Relaxed structures: P63/mmc Er(10-11) on I-42d CdSiAs2(110)

2 cells of Er(10-11) on 1 of CdSiAs2(110), with [1-210] along [1-11]; the film is strained by +4.9% and −3.8% in the plane and −0.5% along its normal. The learned potential PET-MAD placed the film on the substrate, for up to three pairs of terminations. DFT then relaxed up to 6 Å on each side of the interface, with the rest of the substrate held and the rest of the film rigid, and the same atoms of each slab alone.

The interface (As22Cd11Er20Si11), relaxed in r2SCAN+rVV10:
64
Lattice="6.8707 0 0 -1.8043 6.6295 0 0 0 48" pbc="T T F"
As 2.677 6.015 6.638
As -0.189 2.437 7.133
Cd 2.218 3.59 7.532
Si 6.366 0.138 7.589
As -0.794 5.722 9.019
Cd 1.731 6.607 9.107
Si 5.933 3.349 9.176
As 3.702 2.596 9.437
As 0.249 2.643 11.126
Cd 0.019 0.017 11.312
Si 2.505 3.314 11.323
As 2.62 5.673 11.454
As 3.515 2.352 13.218
Si 3.435 0 13.387
Cd -0.902 3.315 13.387
As -0.618 5.935 13.555
As 2.818 5.935 15.304
Si 0 0 15.473
Cd 2.533 3.315 15.473
As 0.08 2.352 15.641
As -0.822 5.667 17.39
Cd 3.435 0 17.559
Si -0.902 3.315 17.559
As 3.72 2.62 17.727
As 0.285 2.62 19.476
Cd 0 0 19.645
Si 2.533 3.315 19.645
As 2.613 5.667 19.813
As 3.515 2.352 21.562
Si 3.435 0 21.73
Cd -0.902 3.315 21.73
As -0.618 5.935 21.899
As 2.79 5.995 23.724
Si -0.014 0.054 23.786
Cd 2.575 3.347 23.816
As 0.116 2.401 23.963
As -0.869 5.756 25.72
Si 5.821 3.397 25.753
As 3.688 2.428 26.107
Cd 1.797 6.2 26.304
As 0.238 3.104 27.702
Si 2.506 3.929 27.676
Cd 4.703 6.124 28.028
Er 4.652 2.251 28.859
As 3.108 0.109 29.376
Er 1.158 1.871 29.928
Er -0.391 4.866 30.342
Er 3.146 4.929 30.381
Er 3.147 0.429 32.391
Er 6.657 0.353 32.713
Er 4.872 3.394 32.938
Er 1.417 3.464 33.047
Er -0.347 5.404 35.218
Er 3.088 5.404 35.218
Er -0.296 1.839 35.636
Er 3.139 1.839 35.636
Er 1.383 3.815 38.043
Er 4.818 3.815 38.043
Er 1.441 0.277 38.48
Er 4.876 0.277 38.48
Er -0.323 2.263 40.725
Er 3.113 2.263 40.725
Er 1.381 5.361 41.093
Er 4.817 5.361 41.093

The strained slab of P63/mmc Er(10-11) alone (Er20), relaxed in r2SCAN+rVV10:
20
Lattice="6.8707 0 0 -1.8043 6.6295 0 0 0 25.6" pbc="T T F"
Er 1.41 2.034 7.396
Er 4.846 2.033 7.395
Er -0.31 5.002 7.69
Er 3.124 5.001 7.69
Er 3.164 0.36 9.872
Er 6.599 0.358 9.87
Er 1.409 3.494 10.328
Er 4.845 3.493 10.328
Er -0.345 5.454 12.591
Er 3.09 5.454 12.591
Er -0.294 1.889 13.009
Er 3.141 1.889 13.009
Er 1.385 3.865 15.416
Er 4.82 3.865 15.416
Er 1.443 0.326 15.853
Er 4.878 0.326 15.853
Er -0.321 2.312 18.098
Er 3.115 2.312 18.098
Er 1.383 5.411 18.466
Er 4.819 5.411 18.466
